Relaxed structures from a DFT study of one added water molecule (whole or as two hydroxyls) in amorphous In-Ga oxide (In:Ga = 1:2)

They can include metastable forms and reference structures, such as a clean host or a free molecule. Learned potentials proposed many of the starting structures, and made any amorphous part.

A periodic cell (Ga48H2In24O109), relaxed in r2SCAN:
183
Lattice="13.0356 0 0 0 13.0356 0 0 0 13.0356" pbc="T T T"
Ga 10.875 0.479 0.093
O 3.821 2.753 0.1
O 6.503 4.607 0.246
O 1.201 6.43 0.172
O 11.377 2.216 0.414
O 4.412 10.801 0.355
O 6.201 8.545 0.452
Ga 12.999 3.124 0.554
O 3.96 5.635 0.692
O 8.855 8.271 0.709
Ga 10.001 9.8 0.819
In 2.763 1.055 0.938
Ga 4.817 4.035 0.923
O 3.328 8.433 0.898
Ga 8.043 4.062 1.233
In 2.425 10.395 1.203
In 5.684 12.172 1.297
O 7.356 2.317 1.391
O 0.54 9.38 1.413
In 10.402 6.864 1.545
O 10.907 12.621 1.703
O 1.508 12.467 1.754
O 0.961 3.955 1.856
Ga 0.957 5.829 1.873
In 7.401 9.239 2.046
O 9.133 5.277 2.058
O 10.969 8.799 2.13
O 8.986 10.651 2.097
In 4.185 7.089 2.184
O 4.336 0.337 2.291
O 12.271 6.15 2.377
O 7.574 12.962 2.507
O 4.88 3.608 2.704
Ga 9.338 12.348 2.701
O 6.081 10.728 2.81
In 12.761 12.821 2.795
O 2.243 1.768 2.934
Ga 12.541 9.239 2.937
O 12.457 1.824 3.044
O 2.355 6.287 3.014
O 5.839 6.127 3.134
Ga 7.691 1.78 3.156
O 2.977 10.621 3.222
O 7.633 3.75 3.417
Ga 0.918 2.985 3.46
O 9.515 1.535 3.62
In 2.77 12.642 3.582
O 4.83 8.322 3.749
O 12.505 10.946 3.7
Ga 4.587 10.084 3.797
O 7.799 8.342 3.885
Ga 6.031 4.492 3.951
Ga 8.869 5.165 3.978
In 3.926 2.397 4.1
Ga 11.1 2.548 4.146
O 10.032 6.717 4.05
O 12.968 8.124 4.339
In 6.81 12.071 4.42
O 12.584 3.905 4.465
In 12.065 6.172 4.459
Ga 6.316 7.379 4.486
O 6.644 1.131 4.61
O 9.234 12.181 4.556
O 2.234 3.72 4.731
Ga 2.517 5.546 4.674
O 0.962 12.853 4.798
O 10.015 3.978 4.859
Ga 9.352 8.223 4.902
O 3.518 0.677 5.222
O 7.373 5.805 5.179
O 5.06 11.072 5.264
Ga 0.307 11.198 5.335
O 5.275 3.518 5.375
O 10.456 9.605 5.43
Ga 9.362 0.772 5.561
O 11.141 1.327 5.646
O 4.094 5.898 5.575
O 1.077 6.137 5.633
O 1.556 9.932 5.731
O 7.551 10.566 5.713
H 4.502 5.034 5.835
Ga 1.04 8.079 5.899
Ga 9.313 10.944 6.106
O 5.941 8.138 6.238
Ga 1.943 0.775 6.298
O 8.501 2.236 6.422
In 0.311 4.198 6.41
O 11.602 5.627 6.436
In 6.389 2.104 6.506
O 9.006 7.544 6.633
O 2.899 8.117 6.618
Ga 6.021 10.015 6.623
O 0.631 2.024 6.671
Ga 9.691 3.629 6.68
O 12.313 11.256 6.852
O 9.27 12.581 7.03
Ga 7.52 6.281 7.094
Ga 4.467 7.227 7.055
O 12.703 8.258 7.215
Ga 2.728 9.942 7.198
Ga 12.012 1.471 7.265
Ga 11.463 9.642 7.289
O 2.102 12.15 7.263
O 6.167 0.198 7.402
Ga 10.347 6.457 7.417
O 3.251 1.572 7.549
O 8.98 5.093 7.546
O 5.72 5.802 7.562
O 11.194 3.135 7.706
O 4.472 10.528 7.688
In 4.162 12.714 7.74
O 9.718 9.997 7.865
O 7.034 10.248 8.331
O 6.141 3.064 8.422
O 0.675 4.47 8.354
In 7.842 12.48 8.529
O 3.331 4.428 8.626
O 7.521 7.349 8.732
Ga 8.418 8.972 8.672
In 0.486 11.528 8.651
O 12.118 0.426 8.764
Ga 5.153 4.588 8.844
O 4.576 7.996 8.823
Ga 2.902 2.609 8.948
O 1.898 9.768 8.855
O 10.901 7.129 9.017
O 8.628 1.392 9.229
O 1.931 7.133 9.271
In 12.991 7.908 9.331
O 12.096 9.987 9.258
In 11.968 4.164 9.475
Ga 1.813 5.325 9.579
Ga 7.408 2.635 9.701
Ga 5.997 7.354 9.847
In 5.427 10.565 9.76
O 4.168 12.362 9.806
Ga 3.043 8.489 9.893
In 10.418 0.722 10.062
O 1.46 2.634 10.12
O 7.926 4.321 10.211
O 9.348 11.926 10.159
O 1.365 12.495 10.22
H 8.971 4.429 10.314
O 6.729 12.196 10.326
O 4.039 2.39 10.411
O 5.576 5.594 10.392
O 13.008 5.79 10.365
O 9.14 8.83 10.439
O 10.266 4.749 10.607
In 10.58 10.343 10.628
O 11.519 2.466 10.695
In 9.826 6.811 10.817
In 0.304 1.087 10.908
O 6.246 8.895 10.888
O 3.731 10.02 10.908
In 5.101 0.688 11.165
Ga 2.715 11.658 11.201
O 6.662 2.146 11.308
O 2.519 4.868 11.289
O 0.062 8.205 11.44
O 3.762 7.603 11.461
Ga 2.718 3.037 11.626
Ga 6.96 5.152 11.582
O 7.867 6.751 11.619
O 11.739 12.924 11.617
Ga 8.012 12.043 11.698
Ga 10.681 3.561 12.116
Ga 12.713 6.351 12.108
O 3.386 0.055 12.242
Ga 7.653 8.619 12.188
O 9.154 0.508 12.344
O 1.507 10.705 12.346
Ga 2.896 6.322 12.406
O 8.375 10.435 12.47
O 10.984 6.887 12.56
Ga 4.556 9.055 12.608
Ga 0.067 9.581 12.649
O 11.299 10.188 12.581
O 6.629 0.007 12.74
Ga 7.752 1.696 12.748
O 1.225 2.062 12.694
O 8.932 3.399 12.71
O 12.211 4.507 12.678

A periodic cell (Ga48H2In24O109), relaxed in HSE06:
183
Lattice="13.0356 0 0 0 13.0356 0 0 0 13.0356" pbc="T T T"
Ga 10.879 0.485 0.099
O 3.806 2.767 0.107
O 6.506 4.595 0.233
O 1.203 6.412 0.176
O 11.392 2.214 0.415
O 6.207 8.613 0.407
O 4.364 10.811 0.374
Ga 13.008 3.122 0.53
O 3.968 5.643 0.702
O 8.846 8.267 0.7
Ga 10 9.785 0.792
In 2.761 1.057 0.932
Ga 4.816 4.038 0.926
O 3.327 8.448 0.95
Ga 8.049 4.052 1.223
In 2.401 10.402 1.234
In 5.655 12.169 1.285
O 7.37 2.31 1.397
O 0.526 9.392 1.419
In 10.393 6.863 1.543
O 10.914 12.635 1.713
O 1.498 12.482 1.764
O 0.925 3.948 1.86
Ga 0.938 5.816 1.874
O 9.121 5.282 2.049
In 7.404 9.242 2.025
O 10.968 8.795 2.114
O 8.984 10.649 2.058
In 4.137 7.075 2.219
O 4.324 0.336 2.27
O 12.261 6.157 2.379
O 7.591 12.961 2.511
O 4.891 3.592 2.7
Ga 9.345 12.327 2.694
O 6.091 10.737 2.782
In 12.761 12.818 2.809
O 2.237 1.783 2.913
Ga 12.527 9.242 2.942
O 2.329 6.266 3.027
O 12.452 1.806 3.091
Ga 7.709 1.773 3.162
O 5.787 6.118 3.163
O 2.989 10.659 3.231
O 7.636 3.75 3.411
Ga 0.898 2.979 3.462
O 9.519 1.548 3.648
In 2.77 12.673 3.576
O 4.846 8.343 3.717
O 12.52 10.947 3.71
Ga 4.599 10.102 3.777
Ga 6.036 4.479 3.947
O 7.8 8.334 3.855
Ga 8.872 5.163 3.971
O 10.031 6.716 4.033
In 3.888 2.437 4.099
Ga 11.097 2.547 4.175
O 12.965 8.123 4.341
In 6.836 12.057 4.398
O 12.577 3.911 4.478
In 12.057 6.181 4.452
Ga 6.315 7.388 4.469
O 9.257 12.176 4.546
O 6.725 1.101 4.647
O 2.222 3.72 4.71
Ga 2.489 5.539 4.693
O 0.974 12.849 4.803
O 10.007 3.982 4.869
Ga 9.35 8.22 4.885
O 3.501 0.718 5.204
O 7.377 5.812 5.162
O 5.089 11.079 5.241
Ga 0.325 11.2 5.344
O 5.285 3.499 5.366
O 10.449 9.6 5.424
Ga 9.341 0.776 5.557
O 4.064 5.879 5.595
O 1.056 6.135 5.643
O 11.115 1.343 5.682
O 7.559 10.55 5.683
H 4.489 5.024 5.834
O 1.557 9.925 5.75
Ga 1.024 8.077 5.909
Ga 9.309 10.939 6.095
O 5.921 8.148 6.213
Ga 1.945 0.786 6.303
O 8.497 2.239 6.448
In 0.252 4.214 6.433
O 11.594 5.653 6.42
In 6.392 2.097 6.51
O 9.016 7.531 6.605
O 2.888 8.102 6.621
Ga 6.026 10.024 6.603
O 0.628 2.037 6.663
Ga 9.685 3.628 6.685
O 12.335 11.249 6.864
Ga 4.466 7.227 7.042
O 9.222 12.573 7.012
Ga 7.53 6.282 7.069
O 12.703 8.267 7.233
Ga 2.74 9.917 7.204
Ga 12.018 1.49 7.275
Ga 11.466 9.649 7.293
O 2.101 12.167 7.27
O 6.143 0.226 7.448
Ga 10.34 6.46 7.416
O 8.978 5.097 7.54
O 3.249 1.562 7.562
O 5.728 5.816 7.551
O 11.211 3.169 7.701
O 4.474 10.534 7.67
O 9.72 9.989 7.847
In 4.15 12.713 7.769
O 7.033 10.263 8.307
O 6.156 3.081 8.425
O 0.667 4.468 8.365
In 7.837 12.503 8.533
O 3.343 4.425 8.643
O 7.53 7.365 8.69
Ga 8.412 8.993 8.674
In 0.507 11.511 8.655
O 12.117 0.442 8.768
Ga 5.165 4.602 8.83
O 4.563 7.982 8.817
O 1.922 9.771 8.863
Ga 2.922 2.609 8.955
O 10.915 7.093 9.021
O 8.636 1.392 9.249
O 1.918 7.139 9.3
In 12.981 7.902 9.344
O 12.098 9.989 9.265
In 11.962 4.174 9.491
Ga 1.81 5.326 9.58
Ga 7.405 2.628 9.71
Ga 6.016 7.363 9.798
In 5.44 10.562 9.751
O 4.182 12.348 9.819
Ga 3.051 8.485 9.905
In 10.43 0.723 10.063
O 1.478 2.613 10.119
O 7.923 4.302 10.249
O 9.367 11.934 10.155
O 1.358 12.469 10.237
H 8.956 4.421 10.342
O 6.745 12.178 10.324
O 4.047 2.373 10.419
O 5.594 5.617 10.37
O 13.008 5.784 10.373
O 9.171 8.819 10.411
O 10.261 4.748 10.618
In 10.578 10.343 10.624
O 11.521 2.472 10.691
In 9.841 6.808 10.821
O 6.295 8.894 10.817
In 0.312 1.081 10.893
O 3.758 10.018 10.914
In 5.105 0.673 11.167
Ga 2.722 11.647 11.222
O 6.671 2.102 11.308
O 2.522 4.86 11.285
O 0.049 8.2 11.447
O 3.737 7.62 11.496
Ga 2.724 3.027 11.62
Ga 6.953 5.181 11.582
O 7.883 6.761 11.609
O 11.742 12.952 11.619
Ga 8.026 12.038 11.693
Ga 10.684 3.554 12.117
Ga 12.712 6.347 12.112
O 3.394 0.058 12.243
Ga 7.652 8.63 12.16
O 9.153 0.489 12.364
Ga 2.896 6.302 12.409
O 8.417 10.421 12.426
O 1.521 10.685 12.36
O 10.983 6.875 12.565
Ga 4.517 9.068 12.643
O 11.305 10.186 12.566
O 1.23 2.059 12.681
O 8.946 3.37 12.724
O 12.21 4.503 12.671
Ga 0.069 9.578 12.651
O 6.629 13.012 12.744
Ga 7.755 1.677 12.758

A periodic cell (Ga48H2In24O109), relaxed in r2SCAN:
183
Lattice="13.0356 0 0 0 13.0356 0 0 0 13.0356" pbc="T T T"
Ga 10.944 0.443 0.083
O 3.909 2.754 0.121
O 1.117 6.439 0.126
O 6.454 4.62 0.313
O 4.339 10.888 0.34
O 11.524 2.175 0.423
Ga 0.14 3.132 0.449
O 6.219 8.777 0.448
O 8.842 8.335 0.641
O 3.871 5.63 0.738
Ga 10.017 9.843 0.745
In 2.866 1.042 0.936
Ga 4.788 4.071 1.028
O 3.326 8.47 0.953
In 2.397 10.409 1.255
In 5.744 12.177 1.265
O 7.246 2.333 1.429
Ga 7.921 4.129 1.418
In 10.291 6.854 1.379
O 0.512 9.394 1.419
H 11.017 2.993 1.643
O 1.539 12.483 1.741
O 10.958 12.611 1.693
O 0.985 3.953 1.843
Ga 0.911 5.835 1.844
O 10.973 8.745 2.014
O 8.963 10.709 1.965
O 8.847 5.567 2.111
In 7.42 9.235 2.116
In 4.136 7.069 2.24
O 4.387 0.312 2.27
O 10.794 3.667 2.348
H 11.403 4.45 2.254
O 12.145 6.017 2.301
O 7.576 12.974 2.484
Ga 9.342 12.39 2.664
O 4.782 3.732 2.822
O 6.098 10.769 2.811
In 12.799 12.785 2.833
O 2.327 1.788 2.947
Ga 12.499 9.193 2.935
O 5.912 6.172 3.026
O 2.264 6.316 3.003
O 12.549 1.758 3.119
Ga 7.643 1.798 3.188
O 2.956 10.642 3.274
O 7.552 3.795 3.431
Ga 0.961 2.97 3.46
O 9.489 1.493 3.593
O 4.902 8.407 3.645
In 2.811 12.681 3.57
O 12.525 10.893 3.709
Ga 4.596 10.142 3.795
O 7.812 8.34 3.934
Ga 11.087 2.633 4.037
Ga 8.817 5.194 4.007
Ga 5.916 4.636 4.12
In 3.954 2.427 4.214
O 10.034 6.683 4.2
O 12.926 8.063 4.337
In 6.827 12.079 4.426
O 12.632 3.929 4.455
In 12.054 6.109 4.453
Ga 6.252 7.381 4.466
O 9.301 12.124 4.508
O 6.612 1.106 4.611
Ga 2.671 5.595 4.669
O 2.249 3.759 4.771
O 1.006 12.788 4.809
O 9.975 3.983 4.878
Ga 9.343 8.197 4.969
O 3.543 0.645 5.246
O 7.328 5.832 5.18
O 4.304 6.091 5.242
Ga 0.36 11.134 5.333
O 5.08 11.073 5.295
O 5.328 3.439 5.449
O 10.481 9.565 5.435
Ga 9.438 0.726 5.481
O 11.171 1.38 5.598
O 1.166 6.127 5.622
O 7.579 10.565 5.691
O 1.545 9.829 5.79
Ga 1.012 7.995 5.933
Ga 9.341 10.931 6.089
O 5.962 8.126 6.235
Ga 1.97 0.715 6.308
In 0.516 4.188 6.346
O 8.505 2.105 6.376
O 11.688 5.602 6.453
O 0.697 2.011 6.631
In 6.424 2.085 6.559
Ga 9.656 3.493 6.635
Ga 6.047 9.983 6.615
O 2.867 8.015 6.727
O 9.014 7.546 6.757
O 12.345 11.228 6.844
Ga 4.475 7.099 6.922
O 9.351 12.574 6.991
Ga 7.435 6.191 7.094
Ga 12.058 1.517 7.208
Ga 2.746 9.833 7.247
Ga 10.269 6.245 7.327
O 12.671 8.191 7.314
Ga 11.475 9.626 7.281
O 2.116 12.094 7.273
O 6.204 0.172 7.412
O 8.852 4.957 7.407
O 5.671 5.738 7.531
O 3.29 1.5 7.569
O 11.138 3.089 7.712
O 4.468 10.47 7.703
In 4.203 12.643 7.717
O 9.745 10.014 7.845
O 0.71 4.418 8.333
O 7.071 10.156 8.273
O 6.36 3.147 8.487
Ga 8.44 8.846 8.496
In 7.951 12.603 8.504
O 3.344 4.394 8.624
In 0.492 11.527 8.632
O 12.242 0.535 8.772
Ga 5.173 4.536 8.835
O 7.559 7.187 8.774
O 4.657 7.912 8.816
Ga 2.968 2.583 8.929
O 1.879 9.669 8.908
O 10.732 6.17 9.099
O 8.709 1.51 9.205
In 11.884 4.363 9.285
O 12.1 10.004 9.276
O 2.02 7.085 9.445
In 0.214 8.124 9.392
Ga 1.81 5.259 9.606
In 5.537 10.564 9.73
Ga 7.691 2.907 9.78
O 4.279 12.341 9.802
Ga 6.047 7.3 9.908
Ga 3.222 8.415 9.918
In 10.517 0.899 10.001
O 1.561 2.605 10.131
O 9.488 12.058 10.128
O 9.308 8.617 10.173
O 1.474 12.374 10.2
O 6.844 12.228 10.264
O 4.163 2.42 10.371
O 5.608 5.502 10.386
O 0.01 5.756 10.361
O 8.3 4.508 10.511
O 11.079 2.914 10.614
In 9.385 6.522 10.612
In 10.467 10.274 10.588
O 6.332 8.932 10.815
In 0.547 1 10.876
O 3.818 9.992 10.903
In 5.239 0.729 11.093
Ga 2.84 11.62 11.241
O 6.824 2.249 11.31
O 2.547 4.838 11.315
O 11.833 0.142 11.548
O 3.852 7.583 11.545
O 12.896 8.201 11.486
Ga 2.869 3.031 11.62
Ga 6.923 5.086 11.647
Ga 8.129 12.12 11.632
O 7.609 6.829 11.659
Ga 12.593 6.338 12.042
O 3.434 0.137 12.155
Ga 7.608 8.681 12.198
O 8.576 10.421 12.193
Ga 10.67 3.523 12.307
O 10.71 6.504 12.33
O 1.555 10.658 12.338
O 9.211 0.547 12.413
Ga 2.861 6.318 12.417
O 11.326 10.308 12.539
O 6.69 0.011 12.686
O 1.347 2.035 12.661
O 12.223 4.481 12.691
Ga 4.52 9.109 12.667
Ga 0.058 9.619 12.653
Ga 7.79 1.746 12.82
O 8.998 3.427 12.984

A periodic cell (Ga48H2In24O109), relaxed in HSE06:
183
Lattice="13.0356 0 0 0 13.0356 0 0 0 13.0356" pbc="T T T"
Ga 10.944 0.436 0.088
O 3.909 2.766 0.128
O 1.111 6.423 0.133
O 6.463 4.61 0.302
O 4.301 10.909 0.318
O 11.525 2.162 0.436
O 6.217 8.827 0.434
Ga 0.121 3.146 0.461
O 3.88 5.642 0.749
O 8.83 8.335 0.657
Ga 10.024 9.823 0.726
In 2.874 1.058 0.945
Ga 4.795 4.081 1.029
O 3.338 8.503 1.004
In 2.379 10.428 1.266
In 5.724 12.161 1.252
O 7.248 2.316 1.427
Ga 7.931 4.11 1.405
In 10.29 6.852 1.373
O 0.507 9.399 1.409
H 11.019 2.988 1.651
O 1.538 12.505 1.747
O 10.97 12.616 1.703
O 0.955 3.959 1.858
Ga 0.889 5.835 1.853
O 8.971 10.711 1.929
O 10.98 8.738 1.998
O 8.866 5.548 2.096
In 7.435 9.244 2.107
O 4.382 0.303 2.247
H 11.396 4.442 2.263
O 12.133 6.025 2.316
In 4.107 7.069 2.262
O 10.8 3.657 2.355
O 7.578 12.956 2.479
Ga 9.347 12.377 2.657
O 4.793 3.718 2.817
O 6.096 10.759 2.786
In 12.808 12.79 2.837
O 2.326 1.812 2.943
Ga 12.497 9.196 2.928
O 5.881 6.17 3.04
O 2.245 6.313 3.006
O 12.547 1.75 3.148
Ga 7.647 1.779 3.18
O 2.97 10.683 3.264
O 7.561 3.793 3.411
Ga 0.94 2.975 3.469
O 9.484 1.493 3.593
In 2.823 12.712 3.568
O 4.883 8.404 3.652
O 12.549 10.896 3.698
Ga 4.595 10.14 3.78
O 7.805 8.336 3.919
Ga 11.077 2.627 4.045
Ga 8.822 5.19 3.996
Ga 5.937 4.618 4.096
In 3.906 2.487 4.232
O 10.024 6.683 4.199
O 12.923 8.071 4.336
In 6.834 12.058 4.402
O 12.618 3.94 4.465
In 12.04 6.126 4.456
Ga 6.244 7.384 4.459
O 9.304 12.122 4.499
O 6.69 1.072 4.642
Ga 2.639 5.611 4.681
O 2.225 3.779 4.768
O 1.026 12.786 4.801
O 9.964 3.979 4.876
Ga 9.33 8.192 4.969
O 3.531 0.695 5.233
O 7.327 5.834 5.169
O 4.266 6.09 5.257
Ga 0.383 11.137 5.32
O 5.095 11.069 5.27
O 5.352 3.423 5.426
O 10.461 9.567 5.423
Ga 9.402 0.733 5.468
O 11.135 1.388 5.6
O 1.141 6.138 5.631
O 7.572 10.555 5.668
O 1.557 9.834 5.797
Ga 1.001 8.008 5.94
Ga 9.322 10.935 6.081
O 5.939 8.127 6.218
Ga 1.973 0.728 6.307
O 8.501 2.111 6.399
In 0.473 4.205 6.356
O 11.68 5.626 6.447
O 0.686 2.017 6.598
In 6.428 2.085 6.561
Ga 9.66 3.489 6.633
Ga 6.041 9.982 6.599
O 2.847 8.015 6.745
O 9.029 7.545 6.76
O 12.355 11.232 6.816
Ga 4.459 7.1 6.904
O 9.29 12.577 6.973
Ga 7.43 6.172 7.082
Ga 12.056 1.52 7.182
Ga 10.262 6.231 7.347
O 12.672 8.226 7.323
Ga 11.469 9.649 7.252
Ga 2.749 9.832 7.258
O 2.108 12.118 7.282
O 8.849 4.954 7.388
O 6.174 0.217 7.469
O 5.663 5.75 7.536
O 3.27 1.494 7.595
O 11.154 3.099 7.697
O 4.463 10.496 7.691
O 9.747 10.029 7.82
In 4.186 12.656 7.774
O 7.053 10.102 8.246
O 0.721 4.386 8.336
O 6.372 3.167 8.496
Ga 8.454 8.832 8.454
In 7.951 12.672 8.516
In 0.462 11.596 8.609
O 12.221 0.51 8.719
O 3.35 4.392 8.657
O 7.567 7.175 8.745
Ga 5.178 4.546 8.845
O 4.634 7.911 8.808
Ga 2.964 2.588 8.948
O 1.9 9.683 8.922
O 10.725 6.099 9.112
O 8.737 1.524 9.232
In 11.898 4.326 9.299
O 12.106 10.063 9.267
In 0.262 8.24 9.376
O 1.989 7.094 9.473
Ga 1.791 5.264 9.617
In 5.562 10.543 9.719
Ga 7.691 2.908 9.798
Ga 6.056 7.309 9.841
O 4.304 12.323 9.836
Ga 3.227 8.402 9.936
In 10.559 0.894 9.99
O 9.371 8.595 10.096
O 9.517 12.073 10.14
O 1.575 2.561 10.17
O 6.872 12.19 10.245
O 1.478 12.344 10.206
O 4.174 2.409 10.377
O 5.627 5.537 10.382
O 0.023 5.657 10.402
O 8.293 4.504 10.534
O 11.067 2.901 10.615
In 9.425 6.534 10.628
In 10.461 10.271 10.565
O 6.357 8.9 10.782
O 3.848 9.983 10.899
In 0.635 0.95 10.987
In 5.232 0.719 11.108
O 6.835 2.189 11.304
O 2.567 4.834 11.315
Ga 2.858 11.599 11.253
O 12.932 8.195 11.455
O 11.857 0.173 11.559
Ga 2.889 3.035 11.622
Ga 6.935 5.129 11.65
O 3.807 7.601 11.582
Ga 8.141 12.1 11.623
O 7.678 6.833 11.688
Ga 12.602 6.335 12.029
O 3.393 0.16 12.144
Ga 7.594 8.676 12.199
O 8.59 10.387 12.15
Ga 10.666 3.484 12.309
O 10.74 6.558 12.337
O 1.56 10.65 12.344
Ga 2.854 6.299 12.426
O 9.202 0.504 12.453
O 11.328 10.276 12.511
Ga 0.064 9.605 12.639
O 1.348 2.054 12.704
O 12.178 4.482 12.724
Ga 4.496 9.118 12.689
O 6.675 13.005 12.674
Ga 7.789 1.716 12.824
O 8.999 3.389 12.986
